Relaxed point defects in InGeF7 (P-1)

Each is one defect in a periodic cell, named by the atoms that it adds and removes. Nearby atoms may have rearranged, and its site needn't be the most stable one. Unless it was free, the lattice is the bulk crystal's, which may come from another functional.

One F vacancy (F111Ge16In16, charge +1), loosely relaxed in r2SCAN:
143
Lattice="0.0226 -11.0379 0.0021 10.4888 5.5194 -0.001 -0.0688 -1.8242 15.0506" pbc="T T T"
F 4.047 -4.102 0.114
F 9.242 -4.128 0.107
F 4.049 1.339 0.113
F 7.693 2.64 1.496
F 0.356 -10.931 1.6
F 2.432 -8.347 1.551
F 2.892 -5.915 1.601
F 8.164 -5.944 1.58
F 5.614 -5.436 1.604
F 2.4 -2.859 1.575
F 7.672 -2.831 1.582
F 2.878 -0.404 1.594
F 8.158 -0.376 1.602
F 5.613 0.134 1.628
Ge 6.632 -6.925 1.681
F 0.37 -5.386 1.69
Ge 1.342 -1.387 1.688
Ge 6.614 -1.361 1.696
F 10.382 2.999 1.716
F 5.195 -8.049 1.759
Ge 1.362 -6.891 1.757
F 5.167 -2.481 1.774
F 10.424 -2.507 1.795
In 9.14 -4.162 2.339
In 3.905 -4.137 2.35
In 3.876 1.365 2.351
In 9.14 1.376 2.366
F 1.435 -6.918 3.529
F 6.708 -6.939 3.46
F 1.386 -1.395 3.467
F 6.673 -1.36 3.48
F 2.158 -9.893 3.573
F 2.178 -4.381 3.597
F 7.41 -4.394 3.567
F 7.388 1.192 3.582
F 4.782 -5.071 3.962
F 10.02 -5.056 3.977
F 9.257 -2.529 4.037
F 4.734 0.436 3.977
F 9.998 0.462 4.005
F 4.023 -8.06 4.067
F 3.999 -2.52 4.086
F 9.3 2.99 4.088
In 1.2 -10.623 5.234
In 1.198 -5.116 5.236
In 6.445 -5.138 5.215
In 6.419 0.408 5.208
F 2.94 -6.318 5.598
F 8.195 -6.327 5.604
F 8.151 -0.801 5.58
F 2.884 -0.806 5.653
Ge 3.87 -7.863 5.844
Ge 9.1 -2.337 5.801
F 2.356 -8.852 5.921
F 0.134 -6.857 5.884
F 5.405 -6.881 5.884
F 7.603 -3.342 5.906
Ge 3.86 -2.342 5.862
F 0.162 -1.32 5.924
F 5.372 -1.329 5.907
F 7.631 2.184 5.946
Ge 9.13 3.183 5.863
F 2.362 -3.346 5.959
F 4.915 -3.79 6.161
F 10.146 -3.776 6.161
F 4.884 1.719 6.158
F 10.182 1.738 6.19
F 1.45 -5.293 7.443
F 6.674 -5.288 7.408
F 6.655 0.303 7.402
F 1.369 -10.628 7.52
F 3.692 -7.577 7.626
F 8.932 -2.037 7.584
F 8.992 3.493 7.648
F 3.704 -2.055 7.651
F 5.501 -8.956 8.855
F 0.222 -3.554 8.897
F 5.516 -3.508 8.883
F 8.047 -3.996 9.038
F 2.803 -3.976 9.117
F 8.025 1.547 9.104
F 2.82 -9.473 9.195
F 0.298 -8.843 9.199
F 4.997 -5.951 9.167
Ge 1.306 -4.972 9.204
Ge 6.536 -4.982 9.174
F 10.288 -0.521 9.2
F 4.938 -0.367 9.15
Ge 6.484 0.613 9.164
Ge 1.291 -10.418 9.298
F 10.24 -5.855 9.261
F 7.352 -0.979 9.396
F 2.218 -6.526 9.504
F 7.477 -6.519 9.457
F 2.206 -0.916 9.537
In 9.044 -2.14 9.694
In 3.971 -7.684 9.838
In 3.993 -2.163 9.819
In 9.22 3.341 9.83
F 6.365 0.751 10.946
F 1.169 -4.789 10.977
F 6.429 -4.794 10.958
F 1.115 -10.19 11.092
F 5.604 -7.847 11.117
F 0.41 -2.276 11.083
F 5.69 -2.282 11.078
F 2.795 -8.339 11.438
F 8.359 -3.037 11.372
F 3.025 -2.936 11.447
F 9.047 -0.5 11.428
F 8.237 2.557 11.453
F 3.798 -5.973 11.595
F 9.058 -5.981 11.593
F 3.808 -0.436 11.601
In 6.568 -8.759 12.721
In 6.568 -3.274 12.675
In 1.325 -3.193 12.709
In 1.422 -8.842 12.898
F 10.266 -2.002 12.933
F 0.082 -4.899 13.195
Ge 9.158 -0.515 13.227
F 5.36 -4.937 13.296
F 7.665 -1.548 13.342
F 5.426 0.507 13.302
F 0.133 -10.489 13.36
F 7.543 -6.954 13.449
Ge 3.868 -5.998 13.379
Ge 9.108 -6.022 13.372
F 8.127 -4.486 13.445
F 4.843 -2.069 13.427
Ge 3.922 -0.525 13.379
F 8.077 0.926 13.399
F 10.054 3.494 13.446
F 3.017 -9.983 13.536
F 4.82 -7.539 13.451
F 2.32 -6.961 13.528
F 2.841 -4.499 13.455
F 2.316 -1.396 13.454
F 6.472 -8.802 14.929
F 1.197 -3.264 14.935
F 6.477 -3.23 14.947
F 1.109 -8.728 14.996
F 9.343 -0.64 14.984

One Ge vacancy (F112Ge15In16, charge -4), loosely relaxed in r2SCAN:
143
Lattice="0.0226 -11.0379 0.0021 10.4888 5.5194 -0.001 -0.0688 -1.8242 15.0506" pbc="T T T"
F 9.206 1.432 0.148
F 3.965 1.457 0.127
F 4.064 -4.152 0.158
F 9.17 -4.14 0.176
F 0.398 -10.896 1.613
F 2.345 -8.409 1.606
F 2.915 -5.961 1.605
F 8.189 -5.993 1.641
F 0.375 -5.362 1.586
F 5.659 -5.364 1.633
F 2.378 -2.889 1.558
F 7.599 -2.888 1.611
F 2.913 -0.433 1.607
F 8.156 -0.443 1.594
F 5.603 0.142 1.571
F 7.566 2.61 1.58
Ge 1.337 -6.891 1.68
Ge 6.603 -6.904 1.699
F 5.102 -2.454 1.703
Ge 1.346 -1.386 1.692
Ge 6.584 -1.378 1.672
F 10.356 3.045 1.73
F 5.108 -7.973 1.752
F 10.345 -2.456 1.752
In 9.117 1.369 2.339
In 3.899 -4.16 2.351
In 9.151 -4.16 2.378
In 3.863 1.374 2.357
F 1.399 -1.47 3.449
F 6.607 -1.426 3.44
F 6.658 -6.969 3.47
F 1.397 -6.922 3.457
F 2.208 -9.986 3.621
F 7.432 -4.474 3.579
F 2.178 -4.433 3.577
F 7.417 1.04 3.565
F 4.82 -5.124 3.934
F 4.842 0.479 3.927
F 10.071 0.45 3.911
F 4.038 -8.067 4.027
F 10.107 -5.085 3.953
F 4.12 -2.663 4.029
F 9.25 -2.592 4.049
F 9.201 2.932 4.01
In 1.189 -5.136 5.264
In 6.445 -5.132 5.269
F 3.049 -0.877 5.338
In 6.432 0.39 5.282
In 1.213 -10.637 5.353
F 8.185 -0.811 5.406
F 3.002 -6.257 5.498
F 8.194 -6.327 5.532
F 2.297 -8.681 5.822
Ge 3.865 -7.852 5.813
F 0.129 -6.89 5.84
F 5.445 -6.924 5.808
F 7.503 -3.318 5.824
Ge 3.889 -2.373 5.811
Ge 9.071 -2.358 5.848
F 0.12 -1.494 5.799
F 5.466 -1.416 5.839
F 7.487 2.226 5.777
Ge 9.066 3.131 5.807
F 2.347 -3.337 5.852
F 4.873 -3.874 6.144
F 10.012 -3.845 6.147
F 10.032 1.606 6.11
F 4.83 1.684 6.139
F 1.643 -10.884 7.218
F 1.482 -5.259 7.389
F 6.655 -5.296 7.435
F 6.917 0.238 7.381
F 3.769 -7.483 7.544
F 3.755 -2.074 7.544
F 8.757 -1.999 7.531
F 8.801 3.322 7.541
F 0.48 -8.438 8.513
F 5.849 1.986 8.836
F 5.459 -3.582 8.936
F 0.349 -3.494 8.874
F 10.002 -5.941 9.041
F 3.328 -9.654 9.136
F 2.858 -4.04 9.12
F 7.995 -4.002 9.149
F 5.27 -0.551 9.092
F 5.001 -6.032 9.243
Ge 1.331 -4.986 9.214
Ge 6.52 -5.018 9.249
F 10.3 -0.406 9.18
Ge 6.763 0.478 9.218
F 8.274 1.471 9.204
F 7.403 -6.562 9.506
F 2.328 -6.479 9.464
F 7.713 -1.006 9.526
F 2.195 -1.315 9.562
In 3.96 -7.915 9.739
In 3.932 -2.117 9.85
In 9.34 3.428 9.801
In 9.643 -2.539 9.891
F 6.409 -4.789 11.046
F 1.207 -4.718 11.001
F 6.458 0.709 11.003
F 0.172 -9.588 11.091
F 5.572 -7.84 11.101
F 5.64 -2.254 11.093
F 0.386 -2.273 11.225
F 0.529 -7.178 11.315
F 8.26 2.629 11.431
F 2.962 -8.442 11.512
F 8.285 -2.813 11.462
F 3.752 -5.913 11.65
F 3.159 -3.054 11.611
F 3.779 -0.409 11.602
F 8.987 -5.975 11.653
F 8.947 -0.25 11.659
In 1.208 -8.68 12.607
In 6.593 -8.73 12.632
In 1.364 -3.259 12.688
In 6.578 -3.189 12.653
F 5.255 0.724 13.326
Ge 3.851 -5.995 13.398
Ge 9.106 -6.008 13.409
F 0.084 -4.892 13.392
F 5.286 -4.827 13.353
Ge 3.818 -0.422 13.366
Ge 9.067 -0.422 13.385
F 0.102 -10.497 13.476
F 2.737 -10.028 13.466
F 4.904 -7.458 13.468
F 7.535 -6.96 13.51
F 8.076 -4.485 13.487
F 9.978 -1.979 13.541
F 4.882 -1.883 13.489
F 2.318 -1.459 13.502
F 7.498 -1.372 13.498
F 10.039 3.507 13.54
F 2.345 -7 13.579
F 2.779 -4.542 13.629
F 8.049 1.102 13.579
F 6.473 -3.246 14.939
F 1.182 -8.77 14.96
F 6.433 -8.749 14.977
F 1.194 -3.225 14.966

One Ge vacancy (F112Ge15In16, charge -3, atomic moments summing to 0.9 μB), loosely relaxed in r2SCAN:
143
Lattice="0.0226 -11.0379 0.0021 10.4888 5.5194 -0.001 -0.0688 -1.8242 15.0506" pbc="T T T"
F 4.053 -4.145 0.136
F 9.219 1.435 0.141
F 3.967 1.472 0.121
F 9.193 -4.147 0.152
F 0.397 -10.895 1.624
F 2.345 -8.413 1.623
F 2.908 -5.957 1.598
F 8.18 -5.975 1.634
F 0.371 -5.367 1.59
F 5.646 -5.365 1.635
F 2.384 -2.88 1.559
F 7.612 -2.884 1.605
F 2.908 -0.42 1.601
F 8.147 -0.433 1.584
F 5.598 0.132 1.577
F 7.577 2.624 1.587
Ge 1.336 -6.895 1.679
Ge 6.6 -6.899 1.7
F 5.11 -2.465 1.729
Ge 1.348 -1.382 1.698
Ge 6.586 -1.382 1.676
F 10.363 3.048 1.75
F 5.113 -7.978 1.771
F 10.344 -2.461 1.763
In 3.894 -4.159 2.342
In 9.12 1.367 2.334
In 9.153 -4.161 2.372
In 3.864 1.368 2.357
F 6.625 -1.417 3.448
F 1.397 -6.913 3.458
F 6.66 -6.943 3.474
F 1.422 -1.451 3.459
F 2.178 -4.419 3.582
F 7.436 -4.45 3.588
F 7.416 1.057 3.572
F 2.209 -9.985 3.653
F 4.808 -5.088 3.945
F 10.056 0.448 3.92
F 4.821 0.463 3.941
F 4.024 -8.083 4.045
F 10.096 -5.08 3.964
F 4.069 -2.603 4.048
F 9.203 2.934 4.018
F 9.257 -2.585 4.064
In 1.19 -5.14 5.251
In 6.45 -5.131 5.261
In 6.438 0.384 5.269
In 1.204 -10.645 5.356
F 2.973 -6.303 5.511
F 8.202 -6.33 5.544
F 3.002 -0.839 5.486
F 8.192 -0.812 5.459
Ge 3.879 -7.867 5.826
F 0.15 -6.9 5.85
F 5.445 -6.918 5.804
Ge 3.884 -2.37 5.831
F 0.139 -1.484 5.785
F 5.448 -1.403 5.846
F 7.514 2.212 5.825
Ge 9.078 3.131 5.809
F 2.343 -8.776 5.91
F 2.35 -3.337 5.876
F 7.529 -3.321 5.861
Ge 9.086 -2.359 5.855
F 4.886 -3.861 6.146
F 10.056 1.621 6.119
F 10.047 -3.845 6.157
F 4.865 1.687 6.152
F 1.42 -10.895 7.33
F 6.678 -5.293 7.435
F 1.481 -5.25 7.391
F 6.871 0.221 7.393
F 3.797 -7.47 7.555
F 3.767 -2.087 7.573
F 8.833 -2.026 7.563
F 8.87 3.369 7.554
F 0.517 -8.46 8.558
F 5.487 -3.578 8.931
F 0.334 -3.488 8.869
F 5.753 1.955 8.853
F 3.147 -9.576 9.003
F 10.125 -5.934 9.044
F 2.849 -4.015 9.118
F 8.041 -4.013 9.147
F 5.225 -0.536 9.124
F 5.038 -6.037 9.24
Ge 1.328 -4.978 9.207
Ge 6.548 -5.013 9.243
F 10.296 -0.411 9.16
Ge 6.738 0.473 9.218
F 8.225 1.494 9.165
F 2.332 -6.466 9.449
F 7.462 -6.554 9.485
F 2.25 -1.218 9.524
F 7.697 -1.014 9.51
In 3.962 -7.901 9.734
In 9.34 3.421 9.805
In 9.61 -2.468 9.905
In 3.95 -2.152 9.855
F 6.437 -4.798 11.035
F 1.185 -4.708 10.985
F 6.469 0.701 11.001
F 0.136 -9.56 11.05
F 5.579 -7.862 11.083
F 5.638 -2.27 11.099
F 0.437 -2.236 11.175
F 0.555 -7.171 11.295
F 2.954 -8.514 11.447
F 8.278 2.608 11.422
F 8.264 -2.808 11.462
F 3.75 -5.958 11.625
F 9 -5.995 11.624
F 3.123 -3.041 11.584
F 3.776 -0.424 11.594
F 8.946 -0.276 11.65
In 1.201 -8.692 12.587
In 6.594 -8.734 12.636
In 1.337 -3.248 12.695
In 6.573 -3.19 12.671
F 5.274 -4.834 13.32
F 5.255 0.716 13.308
F 0.115 -10.514 13.427
F 2.736 -10.026 13.445
Ge 3.846 -6.007 13.378
Ge 9.111 -6.014 13.389
F 0.078 -4.893 13.372
Ge 3.815 -0.424 13.363
Ge 9.065 -0.43 13.382
F 4.906 -7.466 13.453
F 2.352 -7.035 13.546
F 7.542 -6.964 13.49
F 8.085 -4.494 13.465
F 9.982 -1.987 13.522
F 4.871 -1.89 13.487
F 2.314 -1.46 13.5
F 7.498 -1.378 13.509
F 10.039 3.49 13.502
F 2.761 -4.56 13.584
F 8.049 1.094 13.567
F 6.459 -3.265 14.94
F 1.173 -8.789 14.96
F 6.428 -8.751 14.977
F 1.189 -3.229 14.969

One In vacancy (F112Ge16In15, charge -3), loosely relaxed in r2SCAN:
143
Lattice="0.0226 -11.0379 0.0021 10.4888 5.5194 -0.001 -0.0688 -1.8242 15.0506" pbc="T T T"
F 9.092 -4.255 0.137
F 4.086 -3.996 0.137
F 3.971 1.375 0.146
F 9.127 1.554 0.12
F 0.424 -10.855 1.633
F 2.908 -5.906 1.612
F 0.36 -5.299 1.633
F 5.659 -5.324 1.644
F 2.346 -2.866 1.616
F 7.6 -2.853 1.624
F 8.152 -0.419 1.587
F 5.644 0.176 1.628
F 2.366 -8.372 1.674
Ge 1.323 -6.864 1.65
Ge 6.584 -6.88 1.721
F 8.186 -6.003 1.722
Ge 1.342 -1.357 1.722
Ge 6.593 -1.353 1.712
F 2.919 -0.441 1.656
F 7.539 2.631 1.69
F 5.085 -7.931 1.819
F 10.332 -2.464 1.841
F 5.112 -2.413 1.844
F 10.342 3.105 1.806
In 9.147 -4.154 2.304
In 3.888 -4.142 2.302
In 3.867 1.393 2.311
In 9.138 1.384 2.289
F 6.611 -6.872 3.52
F 1.393 -6.835 3.452
F 1.39 -1.379 3.507
F 6.672 -1.354 3.502
F 2.215 -9.929 3.639
F 2.198 -4.364 3.612
F 7.444 -4.376 3.601
F 7.457 1.11 3.603
F 4.783 0.482 3.94
F 4.773 -5.026 3.961
F 10.047 -5.04 3.962
F 10.019 0.511 3.964
F 4.041 -8.054 4.107
F 4.003 -2.523 4.078
F 9.268 -2.54 4.098
F 9.255 3.009 4.08
In 1.201 -5.139 5.217
In 6.441 -5.118 5.221
In 6.44 0.38 5.215
In 1.199 -10.622 5.276
F 2.97 -6.316 5.61
F 8.192 -6.317 5.605
F 2.934 -0.785 5.587
F 8.21 -0.78 5.577
F 2.354 -8.806 5.926
Ge 3.897 -7.869 5.88
F 0.188 -6.887 5.872
F 5.43 -6.871 5.908
F 2.323 -3.298 5.911
F 7.579 -3.291 5.901
Ge 3.851 -2.34 5.852
Ge 9.12 -2.341 5.867
F 5.395 -1.358 5.872
F 0.143 -1.335 5.923
F 7.581 2.193 5.899
Ge 9.105 3.17 5.851
F 4.876 -3.81 6.147
F 10.151 1.714 6.148
F 10.135 -3.827 6.166
F 4.901 1.688 6.153
F 1.573 -10.68 7.438
F 1.499 -5.22 7.384
F 6.702 -5.147 7.371
F 6.714 0.241 7.374
F 3.787 -7.638 7.644
F 3.718 -2.056 7.609
F 8.989 -2.05 7.608
F 8.937 3.404 7.61
F 0.189 -9.102 8.82
F 5.591 -9.068 8.913
F 0.27 -3.515 8.879
F 5.46 -3.489 8.873
F 10.35 -6.068 9.017
F 10.303 -0.436 9.047
F 8.092 1.499 9.048
F 5.064 -5.954 9.065
F 2.797 -3.926 9.098
F 8.017 -3.859 9.113
F 5.074 -0.496 9.101
Ge 1.311 -10.453 9.249
Ge 1.325 -4.978 9.189
Ge 6.562 -4.91 9.176
Ge 6.602 0.498 9.17
F 2.769 -9.352 9.269
F 7.616 -6.384 9.285
F 2.374 -6.456 9.379
F 7.556 -1.037 9.381
F 2.318 -0.944 9.377
In 3.968 -2.159 9.902
In 9.238 3.362 9.86
In 4.101 -7.688 9.963
In 9.339 -2.176 10.001
F 0.567 -7.689 10.947
F 6.033 -7.423 10.931
F 6.379 -4.778 10.938
F 6.458 0.622 10.944
F 1.083 -10.407 10.956
F 1.142 -4.81 10.953
F 0.466 -2.263 11.059
F 5.684 -2.283 11.079
F 8.264 2.427 11.372
F 4.27 -8.992 11.511
F 8.957 -6.09 11.518
F 3.025 -3.074 11.473
F 8.211 -2.992 11.518
F 3.768 -0.578 11.547
F 8.936 -0.424 11.531
F 3.734 -6.134 11.559
In 6.367 -8.768 12.498
In 1.267 -3.217 12.71
In 6.516 -3.204 12.744
F 5.144 -4.805 13.184
Ge 9.058 -6.082 13.337
F -0.053 -4.793 13.264
Ge 9.008 -0.436 13.336
F 5.352 0.529 13.334
F -0.027 -10.603 13.353
F 2.829 -10.045 13.425
F 7.563 -7.125 13.396
Ge 3.784 -6.048 13.38
F 7.885 -4.665 13.445
Ge 3.777 -0.426 13.353
F 7.918 1.026 13.385
F 9.995 3.394 13.426
F 5.012 -7.37 13.491
F 2.693 -4.578 13.464
F 4.775 -1.97 13.454
F 9.958 -1.87 13.462
F 2.283 -1.507 13.478
F 7.428 -1.4 13.476
F 2.423 -7.087 13.564
F 1.108 -8.797 15.003
F 6.442 -8.782 15.016
F 6.388 -3.278 14.983
F 1.179 -3.248 14.999

One In vacancy (F112Ge16In15, charge -2, atomic moments summing to 0.9 μB), loosely relaxed in r2SCAN:
143
Lattice="0.0226 -11.0379 0.0021 10.4888 5.5194 -0.001 -0.0688 -1.8242 15.0506" pbc="T T T"
F 9.296 1.387 0.009
F 9.109 -4.221 0.123
F 4.077 -3.985 0.13
F 3.988 1.377 0.134
F 0.405 -10.871 1.614
F 2.366 -8.359 1.622
F 2.898 -5.902 1.591
F 5.647 -5.359 1.633
F 2.341 -2.873 1.607
F 7.619 -2.826 1.62
F 2.905 -0.44 1.636
F 8.139 -0.38 1.565
F 5.629 0.173 1.624
F 7.616 2.628 1.567
Ge 1.319 -6.859 1.653
Ge 6.601 -6.9 1.69
F 8.183 -5.991 1.671
F 0.367 -5.284 1.683
Ge 1.333 -1.366 1.705
Ge 6.591 -1.344 1.708
F 5.13 -7.981 1.813
F 10.335 -2.461 1.85
F 10.33 3.084 1.757
F 5.127 -2.424 1.859
In 9.147 -4.155 2.296
In 3.887 -4.149 2.301
In 3.85 1.391 2.3
In 9.144 1.386 2.318
F 6.659 -6.908 3.486
F 1.407 -6.843 3.456
F 1.369 -1.385 3.488
F 6.691 -1.322 3.5
F 2.193 -9.921 3.616
F 2.196 -4.363 3.615
F 7.442 -4.382 3.586
F 7.423 1.171 3.582
F 4.755 0.475 3.936
F 4.779 -5.037 3.953
F 10.038 -5.03 3.965
F 9.988 0.487 3.995
F 4.03 -8.047 4.098
F 3.975 -2.519 4.084
F 9.261 -2.538 4.099
F 9.291 3.005 4.088
In 1.2 -5.151 5.214
In 6.446 -5.128 5.206
In 6.43 0.386 5.188
In 1.195 -10.607 5.266
F 2.966 -6.309 5.619
F 8.194 -6.333 5.618
F 2.89 -0.803 5.633
F 8.192 -0.784 5.605
F 2.35 -8.811 5.915
Ge 3.892 -7.865 5.872
F 0.176 -6.889 5.882
F 5.429 -6.873 5.902
F 7.582 -3.298 5.912
Ge 3.845 -2.349 5.858
Ge 9.112 -2.341 5.863
F 0.155 -1.316 5.934
F 5.371 -1.341 5.871
F 7.621 2.175 5.916
Ge 9.13 3.168 5.86
F 2.339 -3.344 5.952
F 4.895 -3.803 6.14
F 4.899 1.697 6.146
F 10.13 -3.819 6.192
F 10.192 1.723 6.164
F 1.465 -5.299 7.436
F 6.696 -5.156 7.367
F 6.689 0.259 7.364
F 1.506 -10.601 7.491
F 3.761 -7.632 7.642
F 3.724 -2.075 7.627
F 8.998 -2.054 7.625
F 8.989 3.409 7.631
F 5.597 -9.017 8.885
F 0.252 -3.589 8.914
F 5.486 -3.478 8.873
F 8.09 1.493 9.049
F 0.261 -8.957 9.053
F 10.314 -5.973 9.093
F 5.036 -5.941 9.062
F 2.822 -3.986 9.11
F 8.035 -3.898 9.097
F 5.032 -0.444 9.102
Ge 6.572 0.533 9.148
Ge 1.344 -5.013 9.219
Ge 6.548 -4.928 9.162
F 10.33 -0.544 9.194
Ge 1.334 -10.452 9.298
F 2.802 -9.37 9.299
F 7.596 -6.404 9.274
F 2.287 -0.969 9.375
F 7.485 -1.035 9.354
F 2.31 -6.551 9.474
In 9.196 -2.191 9.922
In 3.984 -2.148 9.885
In 9.228 3.364 9.866
In 4.135 -7.689 9.958
F 6.051 -7.408 10.937
F 6.379 -4.774 10.924
F 6.45 0.654 10.923
F 1.158 -10.376 11.014
F 1.18 -4.827 10.984
F 0.472 -2.26 11.038
F 5.703 -2.261 11.073
F 0.335 -7.771 11.368
F 8.278 2.411 11.392
F 4.285 -8.978 11.518
F 8.946 -6.089 11.513
F 3.047 -3.06 11.461
F 8.213 -3.004 11.503
F 3.765 -0.566 11.542
F 8.891 -0.43 11.479
F 3.734 -6.146 11.559
In 6.361 -8.749 12.51
In 1.298 -3.169 12.704
In 6.479 -3.224 12.739
F 5.122 -4.8 13.172
F 10.145 -1.836 13.181
F 10.418 0.757 13.182
Ge 9.058 -6.065 13.333
F 10.431 -5.021 13.319
Ge 3.79 -0.404 13.349
Ge 9.017 -0.397 13.271
F 5.383 0.515 13.311
F 2.856 -10.013 13.435
F 7.578 -7.127 13.406
Ge 3.775 -6.051 13.382
F 7.865 -4.659 13.429
F 2.665 -4.593 13.441
F 4.792 -1.957 13.439
F 7.904 1.005 13.412
F 10.023 3.43 13.414
F 5.014 -7.356 13.495
F 2.293 -1.477 13.476
F 7.561 -1.483 13.473
F 2.416 -7.1 13.554
F 6.42 -8.79 14.984
F 1.032 -8.736 15.003
F 1.176 -3.259 14.976
F 6.378 -3.273 14.976

One interstitial F atom (F113Ge16In16, charge +1), loosely relaxed in r2SCAN:
145
Lattice="0.0226 -11.0379 0.0021 10.4888 5.5194 -0.001 -0.0688 -1.8242 15.0506" pbc="T T T"
F 6.5 -1.49 0.011
F 3.958 -4.154 0.108
F 9.192 -4.041 0.062
F 3.998 1.418 0.104
F 9.254 1.384 0.075
F 0.372 -10.902 1.557
F 2.42 -8.365 1.586
F 2.904 -5.92 1.604
F 8.166 -5.911 1.562
F 0.356 -5.393 1.589
F 5.625 -5.38 1.593
F 2.427 -2.823 1.587
F 2.892 -0.365 1.583
F 8.128 -0.393 1.64
F 5.599 0.116 1.645
F 7.65 2.672 1.559
F 5.167 -7.991 1.745
Ge 1.361 -6.89 1.692
Ge 6.623 -6.883 1.684
F 7.657 -2.833 1.665
F 10.406 -2.493 1.734
Ge 1.363 -1.357 1.683
F 10.401 3.046 1.741
F 5.159 -2.492 1.82
Ge 6.602 -1.37 1.818
In 9.168 -4.159 2.328
In 9.147 1.4 2.349
In 3.899 -4.154 2.357
In 3.894 1.405 2.371
F 1.415 -6.894 3.473
F 6.69 -6.899 3.463
F 1.416 -1.355 3.463
F 2.191 -9.87 3.591
F 2.18 -4.361 3.579
F 7.459 -4.405 3.592
F 6.656 -1.375 3.583
F 7.418 1.163 3.589
F 4.802 -5.059 3.973
F 10.056 -5.061 3.951
F 9.307 -2.514 4.01
F 4.777 0.472 3.984
F 10.041 0.477 3.957
F 4.076 -8.045 4.085
F 4.055 -2.53 4.077
F 9.285 2.994 4.084
In 1.229 -10.646 5.218
In 1.22 -5.11 5.22
In 6.47 -5.121 5.234
In 6.455 0.418 5.237
F 2.956 -6.328 5.593
F 8.204 -6.324 5.628
F 2.949 -0.802 5.589
F 8.217 -0.785 5.571
Ge 3.899 -2.336 5.845
Ge 9.151 -2.333 5.773
F 2.406 -8.856 5.94
Ge 3.908 -7.859 5.86
F 0.189 -6.855 5.878
F 5.431 -6.85 5.922
F 2.388 -3.321 5.921
F 7.641 -3.31 5.889
F 0.172 -1.342 5.898
F 5.414 -1.324 5.921
F 7.626 2.191 5.945
Ge 9.136 3.176 5.861
F 10.187 -3.781 6.129
F 4.942 -3.785 6.176
F 4.933 1.73 6.183
F 10.178 1.717 6.172
F 1.506 -10.785 7.417
F 1.535 -5.216 7.409
F 6.743 0.272 7.425
F 6.718 -5.175 7.453
F 3.75 -7.57 7.642
F 3.734 -2.044 7.627
F 8.992 -2.039 7.564
F 9.001 3.46 7.644
F 0.363 -8.991 8.816
F 5.563 -9.035 8.895
F 0.397 -3.415 8.876
F 5.579 -3.438 9.004
F 2.883 -9.52 9.119
F 2.935 -3.985 9.108
F 10.302 -0.308 9.097
F 8.113 1.558 9.119
Ge 1.358 -10.477 9.181
F 5.055 -5.937 9.163
F 10.303 -5.925 9.159
Ge 6.59 -4.951 9.234
Ge 1.392 -4.902 9.173
F 8.104 -3.954 9.154
F 5.101 -0.482 9.18
Ge 6.606 0.571 9.192
F 2.271 -6.479 9.44
F 7.589 -0.964 9.417
F 7.532 -6.489 9.459
F 2.251 -0.99 9.467
In 9.405 -2.093 9.624
In 4.026 -7.694 9.825
In 3.987 -2.17 9.791
In 9.265 3.349 9.841
F 1.178 -10.277 10.954
F 0.565 -7.732 11.01
F 6.384 -4.811 11.017
F 1.213 -4.749 10.952
F 6.449 0.714 10.969
F 5.689 -7.801 11.101
F 0.454 -2.256 11.117
F 7.505 -2.717 11.21
F 5.703 -2.174 11.252
F 3.047 -8.48 11.447
F 9.051 -3.241 11.385
F 9.058 -6.002 11.549
F 3.111 -2.974 11.456
F 8.288 2.543 11.467
F 3.801 -5.999 11.591
F 9.039 -0.59 11.552
F 3.828 -0.504 11.582
In 1.327 -8.753 12.696
In 6.568 -8.753 12.705
In 1.319 -3.231 12.714
In 6.362 -3.306 12.99
F 0.041 -4.902 13.234
F 0.074 -10.421 13.261
Ge 9.097 -6.004 13.332
F 8.071 -4.464 13.34
Ge 9.104 -0.525 13.342
F 5.34 0.548 13.285
F 2.86 -10.005 13.438
F 2.232 -6.949 13.443
F 7.526 -6.928 13.417
Ge 3.809 -6.074 13.372
F 5.345 -5.063 13.371
F 2.86 -4.513 13.438
F 10.131 -2.008 13.429
F 2.269 -1.408 13.422
Ge 3.832 -0.471 13.374
F 8.003 0.907 13.401
F 4.761 -7.604 13.454
F 4.737 -2.056 13.529
F 7.6 -1.587 13.463
F 10.05 3.528 13.467
F 1.228 -8.788 14.94
F 6.48 -8.768 14.928
F 1.225 -3.265 14.927
